Relaxed structures from a DFT study of an O vacancy holding one H in amorphous InGaZnO4 of low density (5.24 g/cm³)

They can include metastable forms and reference structures, such as a clean host or a free molecule. Learned potentials proposed many of the starting structures, and made any amorphous part.

A periodic cell (24 Ga, 24 In, 96 O and 24 Zn atoms), relaxed in r2SCAN:
168
Lattice="13.4954 0 0 0 13.4954 0 0 0 13.4954" pbc="T T T"
O 9.958 9.613 0.001
Zn 11.628 1.624 0.14
Ga 6.052 7.722 0.19
O 2.034 12.706 0.201
O 9.687 1.473 0.279
In 8.864 13.054 0.313
O 4.599 0.977 0.36
O 12.984 0.187 0.635
O 12.826 10.431 0.571
O 4.726 10.903 0.596
Zn 2.842 3.695 0.723
Ga 0.813 5.905 0.814
O 5.927 5.967 0.775
O 2.627 6.336 0.817
O 2.023 9.609 0.887
Zn 8.529 2.793 0.966
In 5.727 12.668 0.984
Zn 9.043 8.217 1.051
Ga 11.082 10.533 1.066
O 0.851 4.106 1.183
O 10.542 12.265 1.231
Zn 1.193 0.72 1.309
Zn 2.823 11.287 1.28
O 4.77 8.134 1.535
Zn 0.318 9.101 1.572
O 7.609 12.105 1.737
O 13.383 7.082 1.851
O 11.923 2.04 2.126
In 4.257 6.038 2.174
In 4.397 1.821 2.334
O 3.798 3.927 2.342
O 10.223 7.328 2.285
Zn 4.871 9.803 2.422
In 11.779 13.411 2.455
Zn 13.344 3.298 2.551
O 2.363 1.285 2.68
Zn 11.677 6.236 2.708
O 8.883 3.209 2.812
O 8.523 9.325 2.752
O 11.286 10.033 2.894
O 5.11 13.387 2.883
O 11.717 4.37 3.144
O 3.375 10.841 3.237
Ga 7.88 10.97 3.152
O 5.906 2.691 3.436
Ga 10.615 2.674 3.372
O 13.231 12.428 3.441
O 10.182 0.768 3.536
Ga 10.095 8.724 3.484
O 0.474 9.429 3.556
O 6.162 10.454 3.799
Zn 0.547 7.445 3.929
Ga 12.742 10.749 3.902
Ga 7.599 2.85 4.087
O 4.869 5.992 4.12
O 2.409 7.585 4.126
O 0.425 3.022 4.429
Zn 2.319 9.599 4.41
In 4.512 12.163 4.41
O 8.838 11.747 4.531
In 1.925 1.66 4.626
O 12.518 6.506 4.605
Ga 9.045 0.056 4.762
In 4.984 4.056 4.809
O 10.885 2.963 5.242
In 12.465 4.352 5.175
O 10.195 8.327 5.247
O 8.055 1.508 5.264
O 3.483 2.718 5.536
O 7.03 3.985 5.468
O 3.051 13.441 5.477
In 3.74 6.957 5.591
Ga 6.074 9.822 5.632
O 12.134 10.748 5.627
O 4.478 8.939 5.714
Zn 10.447 11.526 5.935
O 5.608 11.594 6.136
O 1.994 10.41 6.21
In 11.688 7.238 6.441
O 9.986 13.388 6.41
Zn 4.214 1.131 6.532
Zn 10.189 1.862 6.546
O 7.312 8.767 6.522
O 4.235 5.02 6.685
Ga 9.123 8.862 6.665
Zn 2.248 12.33 6.896
O 12.307 5.24 7.043
O 13.351 8.293 7.001
In 7.351 2.818 7.149
In 0.006 10.413 7.188
O 2.77 7.488 7.332
O 9.555 10.522 7.327
O 5.849 1.417 7.425
Zn 2.977 3.539 7.423
In 3.474 9.53 7.62
O 10.123 7.744 7.771
O 0.616 12.338 7.863
O 1.119 3.424 7.963
O 9.003 1.946 8.074
Ga 1.15 7.655 8.109
Zn 8.972 13.338 8.132
O 3.183 1.475 8.196
Ga 5.119 5.149 8.326
O 3.544 11.704 8.251
In 5.788 11.76 8.276
O 6.854 4.473 8.442
Zn 6.578 8.176 8.45
O 5.422 9.712 8.45
Ga 13.31 4.603 8.462
O 5.235 6.846 8.931
O 12.233 10.539 8.875
O 1.698 9.231 9.005
Ga 10.418 10.684 8.961
O 7.546 12.483 9.001
O 0.563 6.216 9.119
O 4.209 3.774 9.219
O 10.417 12.522 9.25
In 5.085 1.571 9.369
In 1.525 1.785 9.388
O 7.96 7.159 9.498
O 13.106 1.075 9.573
Ga 9.736 7.739 9.614
O 12.119 3.857 9.678
In 13.105 12.359 9.689
Ga 7.586 5.379 9.948
Ga 3.381 12.23 10.03
Zn 8.718 2.408 10.073
O 9.547 9.538 10.142
O 5.094 12.969 10.075
Zn 10.74 5.051 10.281
O 9.001 4.302 10.361
O 6.934 1.773 10.471
Ga 12.009 2.189 10.52
O 10.944 6.838 10.541
O 2.18 0.025 10.606
O 10.319 1.481 10.749
Zn 4.878 6.842 10.818
Ga 1.784 9.767 10.785
O 1.69 3.348 10.925
O 3.285 5.754 10.946
Zn 7.092 12.59 10.934
Ga 3.536 3.891 11.03
In 1.351 6.329 11.013
Ga 10.413 13.13 10.987
O 3.417 10.675 11.061
O 0.651 11.127 11.121
O 4.203 1.979 11.243
O 6.315 5.479 11.328
O 6.746 10.747 11.544
O 12.11 12.786 11.538
O 1.738 8.214 11.775
O 9.11 12.205 11.878
In 8.582 9.982 11.995
Zn 5.026 10.262 12.091
O 12.509 2.652 12.264
O 4.854 8.187 12.28
In 2.954 0.713 12.44
In 6.041 1.773 12.369
Ga 0.646 3.432 12.548
O 0.415 5.358 12.542
O 4.238 4.003 12.82
In 0.043 12.003 12.922
O 6.929 13.448 12.887
Ga 5.954 4.708 12.963
O 7.668 8.317 13.244
O 1.807 2.161 13.395
In 3.071 8.193 13.446
O 7 3.263 13.458

A periodic cell (24 Ga, 1 H, 24 In, 95 O and 24 Zn atoms, charge +1), relaxed in r2SCAN:
168
Lattice="13.4954 0 0 0 13.4954 0 0 0 13.4954" pbc="T T T"
O 2.039 12.736 0.047
Ga 6.077 7.756 0.108
Zn 11.64 1.719 0.168
O 9.709 1.526 0.333
In 8.865 13.109 0.372
O 4.567 1.066 0.502
O 12.861 10.493 0.55
O 12.95 0.179 0.614
O 4.776 11.039 0.608
Zn 2.885 3.681 0.755
O 5.944 6.029 0.751
O 2.662 6.439 0.787
O 2.033 9.715 0.812
Ga 0.901 5.859 0.92
Zn 8.56 2.87 1.048
Zn 9.087 8.249 1.021
Ga 11.117 10.589 1.043
Zn 1.176 0.809 1.103
Zn 2.866 11.372 1.22
In 5.714 12.824 1.167
O 10.539 12.297 1.303
O 4.805 8.233 1.447
O 0.993 4.132 1.452
Zn 0.364 9.124 1.526
O 13.43 7.111 1.847
O 7.626 12.238 1.865
O 12.017 2.103 2.149
In 4.277 6.121 2.144
O 10.321 7.381 2.265
O 3.82 4.022 2.355
Zn 4.921 9.882 2.368
In 11.806 13.481 2.435
O 2.308 0.997 2.573
In 4.24 1.89 2.729
O 8.61 9.415 2.662
Zn 0.071 3.185 2.784
Zn 11.738 6.227 2.756
O 9.061 3.242 2.875
O 11.387 10.132 2.887
O 6.079 2.855 3.144
O 5.151 13.49 3.083
O 3.42 10.889 3.228
Ga 7.928 11.015 3.18
O 11.954 4.377 3.341
Ga 10.163 8.814 3.416
Ga 10.783 2.739 3.491
O 0.57 9.5 3.51
O 13.326 12.557 3.585
O 10.353 0.821 3.676
O 6.214 10.444 3.796
Zn 0.584 7.485 3.899
Ga 12.834 10.763 3.934
Ga 7.659 2.836 4.017
O 4.978 6.129 4.05
O 2.433 7.579 4.132
In 1.323 0.433 4.275
Zn 2.432 9.583 4.402
O 0.503 2.323 4.515
In 4.564 12.152 4.492
In 5.099 4.152 4.646
O 12.513 6.644 4.61
O 8.938 11.75 4.551
Ga 9.114 0.066 4.778
O 3.647 2.596 4.871
O 7.977 1.424 5.189
O 10.154 8.548 5.2
O 11.017 3.027 5.39
O 7.079 3.921 5.43
In 12.535 4.504 5.4
O 2.978 13.294 5.452
In 3.751 6.898 5.591
Ga 6.052 9.769 5.585
O 12.214 10.77 5.641
Zn 1.881 3.13 5.716
O 4.444 8.915 5.691
H 0.877 4.524 5.9
Zn 10.527 11.556 5.946
O 2.013 10.387 6.205
O 5.631 11.503 6.187
In 11.639 7.489 6.319
Zn 3.896 1.435 6.437
O 10.056 13.422 6.429
O 4.261 4.999 6.481
O 7.28 8.75 6.511
Zn 10.259 1.892 6.636
Ga 9.059 9.029 6.622
Zn 2.281 12.287 6.947
In 7.234 2.607 7.016
O 13.386 8.301 7.012
O 11.914 5.544 7.153
In 0.071 10.393 7.238
O 2.207 1.978 7.306
O 9.527 10.651 7.349
O 5.541 1.389 7.415
O 2.815 7.434 7.401
In 3.477 9.503 7.601
O 10.117 7.964 7.706
O 0.608 12.359 7.832
O 8.915 1.874 8.04
Ga 1.177 7.652 8.125
Zn 9.007 13.23 8.093
Ga 4.908 4.832 8.179
In 5.815 11.648 8.32
O 3.565 11.664 8.271
O 6.664 4.122 8.433
Zn 6.512 8.025 8.359
O 5.389 9.58 8.512
Ga 12.266 5.579 8.93
O 5.446 6.46 8.925
O 12.246 10.533 8.875
O 1.697 9.271 8.976
Ga 10.435 10.644 8.98
O 7.554 12.462 8.975
In 1.618 1.831 9.243
O 4.151 3.48 9.243
O 0.424 6.366 9.244
O 10.446 12.49 9.292
O 7.971 7.041 9.393
O 13.149 1.211 9.47
In 5.307 1.573 9.468
Ga 9.682 7.694 9.465
In 13.064 12.43 9.619
O 11.889 3.978 9.801
Ga 7.252 5.332 9.792
Zn 8.667 2.311 10.01
O 10.99 6.5 9.994
Ga 3.405 12.237 10.031
O 5.115 12.965 10.031
O 9.623 9.433 10.176
O 2.327 0.192 10.452
Ga 12.021 2.232 10.473
O 8.588 4.199 10.471
Zn 10.277 4.796 10.508
O 7.054 1.454 10.639
O 10.335 1.513 10.7
O 3.278 5.716 10.727
O 1.717 3.33 10.78
Zn 4.845 6.836 10.764
Ga 1.807 9.808 10.755
Zn 7.129 12.723 10.939
Ga 3.578 3.866 11.001
O 0.712 11.225 11.022
Ga 10.428 13.171 11.005
In 1.403 6.331 11.074
O 3.433 10.72 11.098
O 4.356 1.964 11.321
O 6.225 5.508 11.349
O 6.786 10.831 11.488
O 12.164 12.883 11.487
O 1.767 8.249 11.745
O 9.146 12.259 11.928
In 8.595 10.036 11.989
Zn 5.082 10.358 12.109
O 12.532 2.648 12.226
O 4.876 8.232 12.198
In 3.059 0.745 12.435
Ga 0.689 3.398 12.379
In 6.091 1.783 12.558
O 0.535 5.275 12.61
O 4.194 4.075 12.797
In 0.07 12.024 12.845
Ga 5.938 4.731 12.983
O 6.933 13.455 13.031
O 7.714 8.35 13.201
O 1.824 2.23 13.304
O 7.083 3.351 13.448
In 3.112 8.287 13.42
O 10.018 9.648 13.462

A periodic cell (24 Ga, 1 H, 24 In, 95 O and 24 Zn atoms, charge +1), relaxed in HSE06:
168
Lattice="13.4954 0 0 0 13.4954 0 0 0 13.4954" pbc="T T T"
O 2.027 12.731 0.024
Ga 6.083 7.746 0.108
Zn 11.645 1.735 0.167
O 9.711 1.519 0.336
In 8.866 13.109 0.37
O 4.563 1.034 0.469
O 12.852 10.499 0.544
O 12.947 0.185 0.612
O 4.786 11.045 0.619
Zn 2.887 3.651 0.719
O 5.958 6.01 0.729
O 2.676 6.421 0.81
O 2.051 9.69 0.821
Ga 0.917 5.836 0.927
Zn 8.565 2.872 1.036
Zn 9.085 8.253 1.023
Ga 11.111 10.595 1.044
Zn 1.191 0.802 1.08
Zn 2.875 11.36 1.183
In 5.721 12.828 1.162
O 10.539 12.303 1.307
O 1.002 4.117 1.459
O 4.821 8.206 1.452
Zn 0.364 9.132 1.518
O 13.438 7.091 1.841
O 7.626 12.244 1.861
O 12.007 2.11 2.147
In 4.316 6.056 2.115
O 3.844 3.977 2.296
O 10.306 7.372 2.277
In 11.798 0.001 2.426
Zn 4.918 9.868 2.369
O 2.326 0.985 2.556
O 8.615 9.426 2.665
In 4.242 1.898 2.762
Zn 0.062 3.186 2.795
Zn 11.737 6.226 2.755
O 9.056 3.244 2.873
O 11.379 10.122 2.88
O 5.143 13.493 3.071
O 6.067 2.862 3.208
O 3.426 10.878 3.24
Ga 7.924 11.023 3.177
O 11.952 4.376 3.353
Ga 10.155 8.808 3.419
Ga 10.778 2.744 3.494
O 0.55 9.507 3.501
O 13.317 12.559 3.555
O 10.365 0.828 3.683
O 6.221 10.433 3.792
Zn 0.563 7.493 3.89
Ga 12.818 10.771 3.916
Ga 7.668 2.863 4.034
O 4.923 6.097 4.038
In 1.333 0.403 4.235
O 2.397 7.592 4.184
Zn 2.415 9.584 4.409
O 0.515 2.269 4.499
O 8.927 11.778 4.541
In 4.554 12.157 4.473
O 12.494 6.648 4.625
In 5.116 4.16 4.699
Ga 9.115 0.086 4.778
O 3.647 2.622 4.885
O 8.003 1.458 5.2
O 10.159 8.55 5.203
O 11.012 3.037 5.392
O 7.102 3.949 5.448
In 12.496 4.527 5.411
O 2.967 13.291 5.438
In 3.738 6.904 5.592
Ga 6.039 9.771 5.577
O 12.211 10.813 5.623
Zn 1.84 3.074 5.723
O 4.446 8.906 5.707
H 0.809 4.491 5.897
Zn 10.503 11.562 5.943
O 1.991 10.378 6.222
O 5.615 11.509 6.16
In 11.63 7.491 6.331
Zn 3.902 1.456 6.442
O 10.045 13.43 6.43
O 4.304 5.04 6.5
O 7.276 8.762 6.502
Zn 10.264 1.891 6.64
Ga 9.054 9.013 6.62
Zn 2.277 12.273 6.938
In 7.253 2.653 7.035
O 13.345 8.328 7.055
O 11.908 5.559 7.168
In 0.042 10.415 7.216
O 2.223 1.978 7.341
O 9.537 10.626 7.345
O 5.555 1.452 7.421
O 2.776 7.447 7.381
In 3.466 9.492 7.604
O 10.096 7.941 7.702
O 0.609 12.353 7.845
O 8.914 1.896 8.049
Ga 1.159 7.674 8.134
Zn 8.992 13.254 8.1
Ga 4.953 4.874 8.193
Zn 6.505 8.033 8.347
In 5.803 11.648 8.286
O 3.565 11.661 8.26
O 6.721 4.198 8.423
O 5.381 9.6 8.487
Ga 12.264 5.587 8.941
O 5.414 6.514 8.925
O 12.235 10.558 8.863
O 7.527 12.459 8.945
O 1.724 9.255 9.008
Ga 10.425 10.65 8.98
In 1.597 1.791 9.247
O 4.235 3.511 9.262
O 0.415 6.384 9.261
O 10.404 12.482 9.299
O 7.976 7.051 9.409
O 13.137 1.198 9.473
In 5.317 1.571 9.468
Ga 9.684 7.698 9.468
In 13.083 12.403 9.631
O 11.895 3.983 9.807
Ga 7.303 5.341 9.818
Zn 8.672 2.324 10.031
O 10.994 6.512 10.007
Ga 3.417 12.23 10.015
O 5.115 12.966 10.001
O 9.633 9.433 10.18
O 2.329 0.172 10.446
Ga 12.015 2.23 10.465
O 8.623 4.209 10.51
O 7.049 1.459 10.636
Zn 10.312 4.814 10.571
O 10.341 1.502 10.703
O 3.26 5.713 10.743
O 1.729 3.303 10.751
Zn 4.837 6.825 10.769
Ga 1.819 9.804 10.777
Zn 7.12 12.703 10.916
Ga 3.581 3.865 10.979
O 0.703 11.202 11.044
Ga 10.431 13.161 11.003
In 1.402 6.352 11.077
O 3.438 10.73 11.098
O 4.351 1.938 11.306
O 6.246 5.522 11.344
O 6.802 10.823 11.504
O 12.166 12.864 11.471
O 1.78 8.247 11.77
O 9.161 12.254 11.943
In 8.606 10.033 11.991
Zn 5.091 10.342 12.103
O 12.534 2.658 12.211
O 4.869 8.228 12.216
Ga 0.697 3.391 12.34
In 3.059 0.735 12.42
In 6.077 1.764 12.548
O 0.567 5.263 12.604
O 4.213 4.059 12.762
In 0.055 12.028 12.847
Ga 5.952 4.716 12.957
O 6.941 13.46 13.037
O 7.715 8.345 13.199
O 1.82 2.221 13.269
O 7.07 3.327 13.438
In 3.122 8.257 13.447
O 10.014 9.652 13.465

A periodic cell (24 Ga, 24 In, 96 O and 24 Zn atoms), relaxed in HSE06:
168
Lattice="13.4954 0 0 0 13.4954 0 0 0 13.4954" pbc="T T T"
Zn 11.624 1.639 0.138
Ga 6.06 7.712 0.191
O 2.033 12.707 0.191
O 9.677 1.466 0.279
In 8.861 13.051 0.306
O 4.606 0.975 0.369
O 12.98 0.192 0.628
O 12.82 10.443 0.555
O 4.741 10.913 0.608
Zn 2.844 3.684 0.697
Ga 0.824 5.896 0.812
O 5.943 5.953 0.764
O 2.635 6.333 0.841
O 2.042 9.591 0.896
Zn 8.534 2.803 0.961
Zn 9.046 8.22 1.046
In 5.736 12.672 0.999
Ga 11.08 10.54 1.059
O 0.841 4.098 1.166
O 10.536 12.268 1.225
Zn 1.205 0.708 1.303
Zn 2.833 11.278 1.259
O 4.787 8.112 1.543
Zn 0.317 9.111 1.555
O 7.613 12.12 1.744
O 13.387 7.07 1.839
O 11.914 2.046 2.125
In 4.291 5.997 2.153
In 4.404 1.818 2.338
O 3.824 3.904 2.29
O 10.212 7.321 2.29
Zn 4.871 9.79 2.43
In 11.764 13.423 2.438
Zn 13.334 3.307 2.554
O 2.37 1.293 2.688
Zn 11.672 6.231 2.701
O 8.527 9.334 2.748
O 8.872 3.204 2.817
O 11.275 10.025 2.879
O 5.107 13.386 2.887
O 11.709 4.368 3.151
O 3.381 10.841 3.248
Ga 7.878 10.975 3.152
Ga 10.609 2.677 3.378
O 13.194 12.431 3.423
O 10.188 0.775 3.54
O 5.879 2.689 3.484
Ga 10.087 8.717 3.481
O 0.452 9.441 3.538
O 6.171 10.441 3.801
Zn 0.528 7.455 3.908
Ga 12.719 10.756 3.886
Ga 7.588 2.853 4.092
O 4.805 5.962 4.118
O 2.376 7.609 4.169
O 0.43 3.033 4.435
Zn 2.292 9.61 4.409
In 4.498 12.172 4.407
O 8.833 11.764 4.522
In 1.941 1.692 4.619
O 12.513 6.499 4.61
Ga 9.044 0.068 4.756
In 4.994 4.063 4.856
O 10.893 2.964 5.245
In 12.461 4.351 5.172
O 10.199 8.32 5.242
O 8.051 1.512 5.257
O 7.039 3.992 5.476
O 3.046 13.458 5.478
O 3.471 2.742 5.553
In 3.716 6.963 5.59
Ga 6.065 9.816 5.627
O 12.127 10.767 5.613
O 4.485 8.919 5.731
Zn 10.426 11.525 5.93
O 5.584 11.587 6.121
O 1.978 10.404 6.224
In 11.694 7.23 6.439
O 9.977 13.392 6.403
O 7.318 8.776 6.517
Zn 4.194 1.151 6.55
Zn 10.206 1.855 6.553
O 4.242 5.035 6.7
Ga 9.128 8.841 6.661
Zn 2.241 12.322 6.894
O 12.328 5.239 7.034
O 13.325 8.309 7.033
In 7.355 2.832 7.155
In 13.475 10.427 7.171
O 2.749 7.494 7.326
O 9.575 10.493 7.323
O 5.836 1.471 7.433
Zn 2.98 3.554 7.453
In 3.461 9.523 7.618
O 10.125 7.718 7.76
O 0.603 12.334 7.857
O 1.125 3.434 7.995
O 8.996 1.957 8.066
Ga 1.14 7.67 8.118
Zn 8.955 13.341 8.125
O 3.187 1.484 8.224
Ga 5.13 5.152 8.335
O 3.537 11.702 8.253
In 5.768 11.744 8.258
O 6.863 4.481 8.444
Zn 6.57 8.171 8.43
O 5.405 9.711 8.431
Ga 13.312 4.613 8.468
O 5.243 6.843 8.941
O 12.232 10.561 8.87
O 1.723 9.214 9.032
Ga 10.417 10.684 8.96
O 7.517 12.471 8.964
O 0.562 6.227 9.131
O 4.223 3.779 9.228
O 10.38 12.514 9.249
In 5.096 1.565 9.38
In 1.533 1.786 9.402
O 7.971 7.16 9.489
O 13.126 1.069 9.588
Ga 9.743 7.734 9.607
O 12.117 3.857 9.673
In 13.127 12.347 9.69
Ga 7.593 5.389 9.948
Ga 3.391 12.231 10.031
Zn 8.725 2.412 10.075
O 9.562 9.531 10.142
O 5.101 12.964 10.053
Zn 10.742 5.046 10.311
O 8.998 4.306 10.373
O 6.943 1.757 10.477
Ga 12.019 2.188 10.512
O 2.211 0.033 10.618
O 10.934 6.836 10.551
O 10.334 1.474 10.739
Zn 4.872 6.833 10.826
Ga 1.802 9.771 10.801
O 1.707 3.324 10.936
O 3.271 5.755 10.929
Zn 7.091 12.562 10.91
Ga 3.538 3.895 11.023
In 1.356 6.355 11.013
Ga 10.417 13.124 10.977
O 3.43 10.684 11.067
O 0.669 11.134 11.129
O 4.23 1.972 11.255
O 6.328 5.487 11.329
O 6.764 10.729 11.544
O 12.113 12.765 11.515
O 1.753 8.219 11.793
O 9.115 12.21 11.879
In 8.596 9.975 11.987
Zn 5.04 10.255 12.098
O 12.51 2.662 12.255
O 4.849 8.182 12.299
In 2.965 0.723 12.445
In 6.056 1.75 12.368
Ga 0.647 3.43 12.543
O 0.446 5.36 12.534
O 4.239 4.023 12.796
Ga 5.961 4.697 12.949
In 0.036 12.015 12.916
O 6.923 13.433 12.898
O 7.668 8.312 13.241
O 1.807 2.155 13.389
O 6.994 3.249 13.446
In 3.08 8.173 13.467
O 9.956 9.62 13.491

A periodic cell (24 Ga, 24 In, 96 O and 24 Zn atoms), relaxed in r2SCAN:
168
Lattice="13.4954 0 0 0 13.4954 0 0 0 13.4954" pbc="T T T"
Ga 6.08 7.679 0.013
O 9.971 9.697 0.006
O 2.087 12.751 0.227
Zn 11.812 1.781 0.287
O 9.956 1.523 0.438
Zn 3.378 3.316 0.594
O 12.88 10.472 0.596
In 8.973 13.164 0.586
O 13.042 0.204 0.72
O 7.292 0.906 0.75
O 6.026 5.974 0.747
O 4.442 1.528 0.793
Ga 0.952 5.836 0.875
O 2.655 6.516 0.869
O 2.078 9.684 0.88
O 4.801 11.083 0.902
Zn 8.436 2.629 1.002
Zn 9.029 8.248 0.996
Ga 11.134 10.552 1.082
Zn 1.279 0.928 1.174
O 0.687 4.05 1.163
Zn 2.891 11.332 1.32
In 5.735 13.027 1.259
O 4.874 8.178 1.427
Zn 0.392 9.073 1.521
O 10.606 12.249 1.46
O 7.567 11.928 1.678
O 13.432 7.056 1.845
In 4.315 6.004 2.083
O 10.227 7.334 2.2
Zn 5.29 9.784 2.248
O 3.588 4.031 2.339
O 12.194 2.068 2.387
In 11.898 13.481 2.521
Zn 11.695 6.229 2.612
O 8.464 9.275 2.749
O 8.973 3.15 2.832
Zn 0.077 3.416 2.844
O 2.05 1.158 2.908
In 4.142 1.968 2.93
O 11.289 9.986 2.905
O 5.072 0.034 3.17
O 5.989 3.002 3.241
O 11.702 4.426 3.231
Ga 7.928 10.958 3.157
Ga 10.708 2.719 3.419
Ga 10.054 8.681 3.432
O 3.03 11.265 3.436
O 0.503 9.429 3.512
O 10.3 0.779 3.626
O 13.301 12.349 3.626
O 6.148 10.449 3.825
Zn 0.548 7.408 3.854
In 1.785 12.917 3.935
Ga 7.615 2.842 4.018
O 4.912 6.142 4.049
Ga 12.7 10.595 3.967
O 2.352 7.634 4.231
Zn 2.314 9.596 4.471
O 8.883 11.743 4.527
O 12.417 6.677 4.569
In 4.723 12.115 4.567
O 0.581 3.725 4.727
Ga 9.077 0.066 4.762
In 5.153 4.228 4.79
O 3.748 2.595 5.001
O 7.886 1.381 5.165
O 10.105 8.477 5.22
O 10.928 2.989 5.34
In 12.287 4.598 5.296
O 7.155 3.935 5.499
In 3.717 6.938 5.599
Ga 6.062 9.709 5.647
O 3.133 13.224 5.56
Zn 1.943 2.949 5.698
O 4.392 8.986 5.662
O 12.117 10.669 5.687
Zn 10.459 11.538 5.947
O 1.925 10.468 6.226
O 5.813 11.478 6.201
In 11.676 7.543 6.332
O 10.033 13.41 6.407
Zn 3.92 1.367 6.54
O 4.224 5.055 6.531
O 7.304 8.659 6.483
Zn 10.232 1.882 6.631
Ga 9.07 9.003 6.667
In 7.232 2.56 7.031
O 13.402 8.356 7.042
Zn 2.223 12.373 7.037
O 12.004 5.577 7.147
O 2.18 1.917 7.339
In 0.012 10.447 7.3
O 2.816 7.493 7.428
O 9.512 10.639 7.382
O 5.581 1.347 7.472
In 3.438 9.554 7.604
O 10.184 8.004 7.75
O 0.561 12.388 7.917
O 8.921 1.84 8.061
Zn 9.039 13.247 8.123
Ga 4.817 4.786 8.236
Ga 1.182 7.716 8.169
O 3.554 11.639 8.261
In 5.851 11.627 8.296
Zn 6.527 8.004 8.354
O 5.407 9.557 8.408
O 6.543 3.967 8.531
O 5.527 6.39 8.885
O 12.203 10.584 8.945
O 7.653 12.306 8.929
Ga 12.299 5.596 8.951
O 1.699 9.34 9.017
Ga 10.386 10.692 9.043
O 3.998 3.385 9.194
O 0.438 6.413 9.251
O 8.016 7.034 9.305
In 1.692 1.911 9.351
O 10.406 12.527 9.417
In 5.362 1.646 9.533
Ga 9.703 7.723 9.5
O 13.227 1.221 9.608
Ga 7.248 5.338 9.717
In 13.047 12.463 9.732
O 11.92 3.989 9.802
O 5.173 13.013 9.81
O 11 6.505 10.005
Ga 3.474 12.299 10.001
Zn 8.698 2.28 10.072
O 9.589 9.459 10.23
O 8.605 4.19 10.321
O 2.461 0.259 10.491
Zn 10.287 4.786 10.479
O 3.317 5.701 10.454
Ga 12.109 2.286 10.583
O 7.143 1.293 10.726
O 10.401 1.57 10.747
Zn 4.862 6.819 10.726
Ga 1.877 9.889 10.802
Zn 7.137 12.721 10.795
O 1.709 3.4 10.897
Ga 3.558 3.875 10.996
In 1.51 6.362 11.037
O 3.489 10.84 11.145
O 0.744 11.279 11.112
Ga 10.402 13.243 11.14
O 6.347 5.63 11.314
O 4.46 2.098 11.397
O 6.767 10.919 11.497
O 12.123 12.843 11.611
O 1.832 8.296 11.73
In 8.537 10.108 12.05
O 9.025 12.439 12.066
O 4.845 8.077 12.181
O 12.615 2.716 12.317
Zn 5.076 11.082 12.355
In 3.281 0.619 12.517
Ga 0.755 3.485 12.648
O 0.585 5.409 12.555
O 5.204 13.112 12.63
In 6.155 1.677 12.653
O 4.225 4.345 12.701
Ga 6.05 4.754 12.881
In 0.119 12.063 12.955
O 7.194 3.399 13.208
O 7.695 8.378 13.163
O 1.949 2.158 13.29
In 3.171 8.305 13.413
